Relaxed structures: Pnma SrCO3(101) on Pnma NdBO3(101)

1 cell of SrCO3(101) on 1 of NdBO3(101), with [010] along [010]; the film is strained by −1.3% and −3.9% in the plane and +4.0% along its normal. The learned potential PET-MAD placed the film on the substrate, for up to three pairs of terminations. DFT then relaxed up to 6 Å on each side of the interface, with the rest of the substrate held and the rest of the film rigid, and the same atoms of each slab alone.

The interface (16 B, 16 C, 16 Nd, 96 O and 16 Sr atoms), relaxed in r2SCAN+rVV10:
160
Lattice="5.0397 0 0 0 9.882 0 0 0 51.2" pbc="T T F"
O 2.561 9.73 6.548
O 4.987 9.722 6.543
B 3.777 0.336 6.917
Nd 1.255 1.925 7.062
O 2.432 4.036 7.432
O 0.081 4.059 7.4
O 3.784 1.481 7.718
B 1.257 4.675 7.698
Nd 1.258 8.095 7.693
O 3.779 7.421 8.222
O 1.262 5.838 8.451
Nd 3.778 5.14 9.145
B 3.779 8.417 9.158
O 1.262 1.739 9.373
O 2.603 8.977 9.584
O 4.958 8.975 9.583
B 1.262 2.937 10.063
Nd 3.782 1.344 10.152
O 0.081 3.482 10.467
O 2.442 3.475 10.481
O 2.6 6.395 11.279
O 4.957 6.393 11.277
Nd 1.26 8.481 11.639
B 3.779 6.934 11.716
O 0.076 0.837 12.178
O 2.443 0.837 12.178
Nd 1.26 4.672 12.468
O 3.78 8.085 12.482
B 1.26 1.421 12.56
O 3.78 4.05 13.121
O 1.26 2.479 13.425
B 3.78 5.109 13.985
Nd 3.78 1.858 14.077
O 1.26 8.326 14.063
O 2.596 5.692 14.367
O 4.963 5.692 14.367
B 1.26 9.496 14.77
Nd 3.78 7.92 14.868
O 0.076 0.17 15.192
O 2.443 0.17 15.192
O 2.596 3.077 16.008
O 4.963 3.077 16.008
Nd 1.26 5.209 16.331
B 3.78 3.633 16.429
O 0.076 7.437 16.832
O 2.443 7.437 16.832
Nd 1.26 1.39 17.122
O 3.78 4.803 17.136
B 1.26 8.02 17.214
O 3.78 0.768 17.775
O 1.26 9.079 18.079
B 3.78 1.827 18.64
O 1.26 5.044 18.718
Nd 3.78 8.457 18.731
O 2.596 2.41 19.021
O 4.963 2.41 19.021
B 1.26 6.21 19.433
Nd 3.78 4.643 19.517
O 0.077 6.761 19.855
O 2.443 6.761 19.855
O 2.598 9.677 20.669
O 4.963 9.676 20.669
Nd 1.26 1.918 20.986
B 3.781 0.345 21.086
O 0.08 4.151 21.496
O 2.442 4.151 21.496
O 3.781 1.52 21.792
Nd 1.261 7.988 21.823
B 1.261 4.728 21.891
O 3.781 7.33 22.473
O 1.261 5.767 22.779
B 3.781 8.426 23.296
O 1.261 1.734 23.381
Nd 3.781 5.113 23.368
O 2.606 9.023 23.659
O 4.956 9.023 23.66
Nd 3.781 1.335 24.139
B 1.261 2.902 24.102
O 0.066 3.436 24.507
O 2.456 3.436 24.507
O 2.678 6.381 25.368
O 4.885 6.381 25.368
Sr 1.262 8.514 25.686
C 3.782 6.899 25.783
O 0.143 0.922 26.229
O 2.381 0.922 26.229
Sr 1.262 4.631 26.517
O 3.782 7.938 26.525
C 1.262 1.41 26.648
O 3.782 4.175 27.313
O 1.262 2.329 27.537
C 3.782 5.131 28.17
Sr 3.782 1.868 28.278
O 1.263 8.497 28.292
O 2.667 5.632 28.573
O 4.897 5.632 28.574
Sr 3.783 7.922 29.086
C 1.262 9.525 29.056
O 0.153 0.148 29.471
O 2.372 0.147 29.472
O 2.669 3.09 30.304
O 4.894 3.09 30.306
Sr 1.262 5.216 30.672
C 3.781 3.555 30.754
O 0.144 7.538 31.184
O 2.388 7.534 31.19
Sr 1.263 1.377 31.539
O 3.78 4.514 31.6
C 1.265 7.99 31.629
O 3.781 0.994 32.227
O 1.265 8.861 32.577
C 3.782 1.867 33.172
O 1.261 5.348 33.2
Sr 3.784 8.476 33.264
O 2.66 2.322 33.614
O 4.903 2.319 33.615
Sr 3.784 4.64 34.113
C 1.262 6.281 34.074
O 0.144 6.731 34.534
O 2.381 6.728 34.536
O 2.666 9.736 35.296
O 4.902 9.737 35.301
Sr 1.263 1.944 35.718
C 3.783 0.306 35.758
O 0.144 4.267 36.213
O 2.388 4.263 36.218
O 3.78 1.243 36.628
Sr 1.263 7.987 36.567
C 1.265 4.719 36.657
O 3.781 7.605 37.255
O 1.265 5.59 37.605
O 1.261 2.077 38.228
C 3.782 8.477 38.2
Sr 3.784 5.204 38.293
O 2.66 8.933 38.642
O 4.903 8.93 38.644
Sr 3.784 1.368 39.141
C 1.262 3.01 39.102
O 0.152 3.469 39.56
O 2.374 3.465 39.561
O 2.678 6.405 40.362
O 4.895 6.406 40.362
C 3.786 6.925 40.741
Sr 1.264 8.513 40.732
O 0.157 0.928 41.263
O 2.379 0.923 41.267
O 3.785 8.008 41.44
C 1.268 1.417 41.683
Sr 1.265 4.713 41.674
O 3.787 4.149 42.481
O 1.269 2.348 42.566
Sr 3.787 1.831 43.208
C 3.786 5.228 43.214
O 1.265 8.514 43.335
O 2.674 5.764 43.536
O 4.898 5.767 43.535
Sr 3.786 7.998 43.894
C 1.266 9.584 44.084
O 0.144 0.192 44.447
O 2.387 0.192 44.448

The strained slab of Pnma SrCO3(101) alone (16 C, 48 O and 16 Sr atoms), relaxed in r2SCAN+rVV10:
80
Lattice="5.0397 0 0 0 9.882 0 0 0 33.6" pbc="T T F"
O 2.662 6.411 7.285
O 4.908 6.409 7.287
C 3.785 6.903 7.644
Sr 1.265 8.502 7.808
O 2.38 0.845 8.189
O 0.154 0.854 8.178
O 3.786 7.981 8.383
C 1.268 1.383 8.519
Sr 1.267 4.758 8.502
O 3.787 4.245 9.15
O 1.269 2.446 9.274
Sr 3.788 1.884 10.05
C 3.787 5.173 10.037
O 1.269 8.471 10.264
O 2.673 5.663 10.456
O 4.901 5.662 10.458
Sr 3.789 7.963 10.98
C 1.269 9.551 10.97
O 0.159 0.188 11.348
O 2.378 0.185 11.353
O 2.676 3.121 12.169
O 4.902 3.121 12.172
C 3.789 3.58 12.623
Sr 1.269 5.23 12.579
O 0.151 7.561 13.066
O 2.395 7.557 13.071
Sr 1.27 1.4 13.421
O 3.788 4.537 13.481
C 1.273 8.013 13.51
O 3.788 1.017 14.108
O 1.272 8.884 14.458
C 3.789 1.889 15.054
O 1.268 5.371 15.081
Sr 3.792 8.499 15.146
O 2.668 2.345 15.495
O 4.911 2.342 15.497
Sr 3.791 4.662 15.994
C 1.27 6.304 15.955
O 0.151 6.754 16.416
O 2.389 6.75 16.417
O 2.674 9.758 17.177
O 4.91 9.76 17.183
C 3.791 0.328 17.64
Sr 1.27 1.967 17.599
O 0.151 4.289 18.094
O 2.395 4.285 18.099
Sr 1.27 8.01 18.449
O 3.788 1.265 18.509
C 1.273 4.742 18.539
O 3.788 7.627 19.137
O 1.272 5.612 19.486
O 1.268 2.099 20.109
C 3.789 8.5 20.082
Sr 3.792 5.227 20.174
O 2.668 8.955 20.523
O 4.911 8.952 20.525
Sr 3.791 1.391 21.022
C 1.27 3.032 20.983
O 0.159 3.491 21.442
O 2.381 3.488 21.442
O 2.685 6.428 22.244
O 4.902 6.429 22.243
C 3.794 6.947 22.623
Sr 1.272 8.536 22.613
O 2.387 0.946 23.148
O 0.164 0.951 23.144
O 3.793 8.03 23.321
C 1.276 1.44 23.565
Sr 1.272 4.735 23.555
O 1.276 2.371 24.448
O 3.795 4.172 24.363
Sr 3.795 1.854 25.089
C 3.794 5.25 25.096
O 1.273 8.537 25.217
O 2.681 5.786 25.418
O 4.905 5.79 25.416
Sr 3.793 8.021 25.776
C 1.273 9.606 25.965
O 0.151 0.215 26.328
O 2.395 0.215 26.329
